Relaxed structures from a DFT study of a free-standing (-111) film of 2 cation layers cut from monoclinic (P21/c) HfO2; with 4 H2O taken up on each face per 44 Å² cell

They can include metastable forms, forms that only their symmetry keeps from distorting, and reference structures, such as a clean host or a free molecule. Many lattices were held, and may come from another functional. Learned potentials proposed many of the starting structures, and made any amorphous part.

A film (16 H, 8 Hf and 24 O atoms), relaxed in r2SCAN+rVV10:
48
Lattice="6.6928 0 0 3.2212 6.5086 0 0 0 25.4" pbc="T T F"
H 7.503 2.286 7.004
O 7.268 2.21 7.933
H 5.809 1.363 8.328
H 1.246 1.554 8.333
H 4.967 4.194 8.565
O 4.233 4.829 8.611
H 4.701 5.734 8.675
H 3.09 0.732 8.782
O 5.048 0.922 8.787
H 8.516 6.491 8.876
O 2.182 0.566 9.077
H 8.137 3.691 9.121
O 8.346 4.352 9.798
O 5.559 3.446 10.372
O 0.128 0.04 10.644
Hf 3.616 4.399 10.776
O 3.354 2.362 10.874
Hf 5.336 1.478 11.075
Hf 2.044 0.794 11.208
O 7.202 6.414 11.209
Hf 7.015 4.395 11.495
O 7.326 2.242 11.801
O 5.099 5.292 12.034
O 2.297 4.532 12.341
O 5.137 1.819 13.061
O 2.336 1.058 13.368
O 6.802 4.108 13.601
Hf 7.113 1.955 13.907
Hf 5.391 5.556 14.194
O 3.454 6.445 14.193
Hf 8.792 4.872 14.328
O 4.081 3.988 14.529
Hf 3.819 1.951 14.626
O 7.307 6.31 14.759
O 1.876 2.904 15.03
O 5.782 1.998 15.605
H 5.991 2.66 16.281
O 5.253 5.785 16.325
H 8.834 6.369 16.525
O 9.081 5.429 16.616
H 4.345 5.62 16.62
H 2.735 0.617 16.728
O 3.202 1.522 16.791
H 2.469 2.157 16.837
H 6.189 4.796 17.068
H 8.32 4.988 17.074
O 6.86 4.14 17.467
H 6.625 4.063 18.396

A film (16 H, 8 Hf and 24 O atoms), relaxed in r2SCAN+rVV10:
48
Lattice="6.6928 0 0 3.2212 6.5086 0 0 0 24.3" pbc="T T F"
H 7.507 2.284 7.006
O 7.273 2.211 7.935
H 5.812 1.364 8.334
H 1.251 1.556 8.336
H 4.975 4.196 8.565
O 4.242 4.832 8.61
H 4.709 5.736 8.675
H 3.098 0.735 8.787
O 5.052 0.922 8.794
H 8.52 6.492 8.885
O 2.189 0.568 9.081
H 8.143 3.697 9.118
O 8.352 4.358 9.796
O 5.565 3.447 10.372
O 0.133 0.042 10.647
Hf 3.625 4.403 10.774
O 3.36 2.365 10.875
Hf 5.34 1.481 11.084
Hf 2.05 0.797 11.21
O 7.209 6.418 11.218
Hf 7.021 4.397 11.494
O 7.33 2.244 11.8
O 5.109 5.297 12.029
O 2.304 4.527 12.339
O 5.144 1.827 13.072
O 2.337 1.084 13.379
O 6.809 4.099 13.599
Hf 7.114 1.961 13.905
Hf 5.4 5.55 14.192
O 3.472 6.445 14.158
Hf 8.808 4.892 14.319
O 4.08 3.979 14.523
Hf 3.809 1.947 14.642
O 7.324 6.31 14.705
O 1.852 2.921 15.087
O 5.777 1.952 15.605
O 5.341 5.722 16.303
H 5.91 2.519 16.377
H 7.568 3.524 16.506
H 8.979 6.504 16.471
O 9.195 5.556 16.571
H 2.811 0.477 16.702
H 4.452 5.569 16.658
O 3.314 1.384 16.774
H 6.469 4.566 16.957
H 8.48 5.145 17.115
H 2.679 2.002 17.154
O 7.164 3.945 17.294

A film (16 H, 8 Hf and 24 O atoms), relaxed in r2SCAN+rVV10:
48
Lattice="6.6928 0 0 3.2212 6.5086 0 0 0 25.2" pbc="T T F"
H 7.516 2.279 6.987
O 7.278 2.185 7.913
H 5.816 1.336 8.291
H 1.255 1.522 8.304
H 4.935 4.158 8.528
O 4.208 4.801 8.573
H 4.688 5.698 8.634
H 3.092 0.685 8.74
O 5.052 0.899 8.749
H 8.517 6.468 8.846
O 2.184 0.52 9.039
H 8.134 3.68 9.103
O 8.337 4.351 9.772
O 5.552 3.446 10.341
O 0.124 0.028 10.613
Hf 3.607 4.389 10.75
O 3.346 2.347 10.807
Hf 5.33 1.473 11.029
Hf 2.042 0.781 11.168
O 7.204 6.404 11.188
Hf 7.01 4.387 11.471
O 7.321 2.236 11.758
O 5.092 5.279 12.014
O 2.299 4.496 12.324
O 5.116 1.859 13.007
O 2.346 1.037 13.307
O 6.797 4.12 13.583
Hf 7.114 1.952 13.859
O 3.413 6.446 14.102
Hf 5.379 5.582 14.159
Hf 8.774 4.883 14.311
Hf 3.819 1.97 14.574
O 4.092 4.029 14.598
O 7.303 6.306 14.776
O 1.904 2.863 14.942
O 5.803 2.053 15.545
H 5.98 2.808 16.13
O 5.116 6.192 16.238
H 4.178 6.21 16.468
H 2.762 0.882 16.721
O 9.027 4.942 16.659
O 3.464 1.624 16.802
H 2.779 4.087 16.766
H 4.293 1.172 17.015
H 8.109 4.775 16.997
H 5.88 5.069 16.981
O 6.485 4.317 17.312
H 6.217 4.121 18.213
